Relaxed crystal structures

SmRu2 (Fd-3m), relaxed in PBE:
{"group": "Fd-3m", "origin": 2, "cell": {"a": 7.618}, "sites": [["Sm", "8a", 0.125, 0.125, 0.125], ["Ru", "16d", 0.5, 0.5, 0.5]]}

SmRu2 (P63/mmc), relaxed in PBE:
{"group": "P6_3/mmc", "cell": {"a": 5.307, "c": 9.046}, "sites": [["Sm", "4f", "1/3", "2/3", 0.0668], ["Ru", "2a", 0, 0, 0], ["Ru", "6h", 0.8306, 0.6612, 0.25]]}

SmTc2 (P63/mmc), relaxed in PBE:
{"group": "P6_3/mmc", "cell": {"a": 5.436, "c": 8.916}, "sites": [["Sm", "4f", "1/3", "2/3", 0.0628], ["Tc", "2a", 0, 0, 0], ["Tc", "6h", 0.8296, 0.6592, 0.25]]}

Sm3Ru (Pnma), relaxed in PBE:
{"group": "Pnma", "cell": {"a": 7.37, "b": 9.556, "c": 6.444}, "sites": [["Sm", "4c", 0.0425, 0.25, 0.8588], ["Sm", "8d", 0.1768, 0.0667, 0.3299], ["Ru", "4c", 0.8863, 0.25, 0.4528]]}

Sm5Ru2 (C2/c), relaxed in PBE:
{"group": "C2/c", "cell": {"a": 16.238, "b": 6.516, "c": 7.34, "beta": 97}, "sites": [["Sm", "8f", 0.0932, 0.1102, 0.4135], ["Sm", "8f", 0.2162, 0.5774, 0.3122], ["Sm", "4e", 0, 0.576, 0.25], ["Ru", "8f", 0.1114, 0.2863, 0.0749]]}

SmRu (Pm-3m), relaxed in PBE:
{"group": "Pm-3m", "cell": {"a": 3.468}, "sites": [["Sm", "1a", 0, 0, 0], ["Ru", "1b", 0.5, 0.5, 0.5]]}

ScRu2 (P63/mmc), relaxed in PBE:
{"group": "P6_3/mmc", "cell": {"a": 5.139, "c": 8.601}, "sites": [["Sc", "4f", "1/3", "2/3", 0.0677], ["Ru", "2a", 0, 0, 0], ["Ru", "6h", 0.8277, 0.6554, 0.25]]}

SmRu5 (P6/mmm), relaxed in PBE:
{"group": "P6/mmm", "cell": {"a": 5.231, "c": 4.325}, "sites": [["Sm", "1a", 0, 0, 0], ["Ru", "2c", "1/3", "2/3", 0], ["Ru", "3g", 0.5, 0, 0.5]]}

SmRu3 (Pm-3m), relaxed in PBE:
{"group": "Pm-3m", "cell": {"a": 4.083}, "sites": [["Sm", "1a", 0, 0, 0], ["Ru", "3c", 0, 0.5, 0.5]]}

SmRu7 (Fm-3m), relaxed in PBE:
{"group": "Fm-3m", "cell": {"a": 7.87}, "sites": [["Sm", "4a", 0, 0, 0], ["Ru", "4b", 0.5, 0.5, 0.5], ["Ru", "24d", 0, 0.25, 0.25]]}

SmRu (Pnma), relaxed in PBE:
{"group": "Pnma", "cell": {"a": 8.141, "b": 4.311, "c": 5.553}, "sites": [["Sm", "4c", 0.1766, 0.25, 0.0892], ["Ru", "4c", 0.0263, 0.25, 0.5791]]}

SmRh (Pnma), relaxed in PBE:
{"group": "Pnma", "cell": {"a": 7.337, "b": 4.248, "c": 5.747}, "sites": [["Sm", "4c", 0.1794, 0.25, 0.1338], ["Rh", "4c", 0.0439, 0.25, 0.6515]]}

SmRu2 (P6/mmm), relaxed in PBE:
{"group": "P6/mmm", "cell": {"a": 4.147, "c": 4.345}, "sites": [["Sm", "1a", 0, 0, 0], ["Ru", "2d", "1/3", "2/3", 0.5]]}

SmRh2 (P6/mmm), relaxed in PBE:
{"group": "P6/mmm", "cell": {"a": 4.297, "c": 3.889}, "sites": [["Sm", "1a", 0, 0, 0], ["Rh", "2d", "1/3", "2/3", 0.5]]}

SmRu2 (R-3m), relaxed in PBE:
{"group": "R-3m", "cell": {"a": 5.316, "c": 40.587}, "sites": [["Sm", "6c", 0, 0, 0.0405], ["Sm", "6c", 0, 0, 0.1819], ["Sm", "6c", 0, 0, 0.2641], ["Ru", "3b", 0, 0, 0.5], ["Ru", "6c", 0, 0, 0.3899], ["Ru", "9e", 0.5, 0, 0], ["Ru", "18h", 0.5031, 0.4969, 0.2224]]}
